Relaxed crystal structures

YRh(BO3)2 (P-3), relaxed in r2SCAN:
{"group": "P-3", "cell": {"a": 4.854, "c": 5.736}, "sites": [["Y", "1a", 0, 0, 0], ["Rh", "1b", 0, 0, 0.5], ["B", "2d", "1/3", "2/3", 0.2934], ["O", "6g", 0.0748, 0.3639, 0.2786]]}

YRh(BO3)2 (P-1), relaxed in r2SCAN:
{"group": "P-1", "cell": {"a": 7.096, "b": 6.743, "c": 7.222, "alpha": 61.78, "beta": 101.85, "gamma": 103.74}, "sites": [["Rh", "2i", 0.2183, 0.0512, 0.7738], ["Y", "2i", 0.1693, 0.5508, 0.7691], ["Rh", "1f", 0.5, 0, 0.5], ["Y", "1h", 0.5, 0.5, 0.5], ["B", "2i", 0.174, 0.7602, 0.2661], ["B", "2i", 0.1844, 0.3028, 0.2642], ["B", "2i", 0.3857, 0.1849, 0.061], ["O", "2i", 0.4293, 0.8533, 0.8049], ["O", "2i", 0.406, 0.299, 0.8314], ["O", "2i", 0.3062, 0.7427, 0.4605], ["O", "2i", 0.2938, 0.1832, 0.4692], ["O", "2i", 0.0253, 0.261, 0.7011], ["O", "2i", 0.0148, 0.79, 0.7587], ["O", "2i", 0.2456, 0.9692, 0.0861], ["O", "2i", 0.2958, 0.3376, 0.0989], ["O", "2i", 0.1814, 0.5447, 0.2469]]}

YRh(BO3)2 (P2/c), relaxed in r2SCAN:
{"group": "P2/c", "cell": {"a": 5.923, "b": 4.836, "c": 7.553, "beta": 105.84}, "sites": [["Y", "2a", 0, 0, 0], ["Rh", "2b", 0.5, 0.5, 0], ["B", "2f", 0.5, -0.011, 0.75], ["B", "2e", 0, 0.5004, 0.25], ["O", "2f", 0.5, 0.2814, 0.75], ["O", "2e", 0, 0.7788, 0.25], ["O", "4g", 0.3738, 0.8497, 0.5969], ["O", "4g", 0.8362, 0.3549, 0.1186]]}

YRh(BO3)2 (P21/c), relaxed in r2SCAN:
{"group": "P2_1/n", "cell": {"a": 8.899, "b": 8.394, "c": 5.29, "beta": 105.88}, "sites": [["Y", "4e", -0.0024, 0.3314, 0.2177], ["Rh", "4e", 0.003, 0.9052, 0.2668], ["B", "4e", 0.2778, 0.1167, 0.1403], ["O", "4e", 0.1191, 0.0921, 0.1213], ["O", "4e", 0.3483, 0.2388, 0.2986], ["O", "4e", 0.35, 0.0308, -0.0155], ["B", "4e", 0.2975, -0.102, 0.7377], ["O", "4e", 0.1231, -0.0972, 0.6591], ["O", "4e", 0.3558, -0.249, 0.87], ["O", "4e", 0.3663, -0.0513, 0.5451]]}

YRh(BO3)2 (C2/c), relaxed in r2SCAN:
{"group": "C2/c", "cell": {"a": 8.766, "b": 8.444, "c": 5.418, "beta": 106.11}, "sites": [["Y", "4e", 0, 0.339, 0.25], ["Rh", "4e", 0, 0.9086, 0.25], ["B", "8f", 0.286, 0.1254, 0.1766], ["O", "8f", 0.1196, 0.0996, 0.1355], ["O", "8f", 0.3492, 0.2505, 0.3376], ["O", "8f", 0.3629, 0.0513, 0.0267]]}
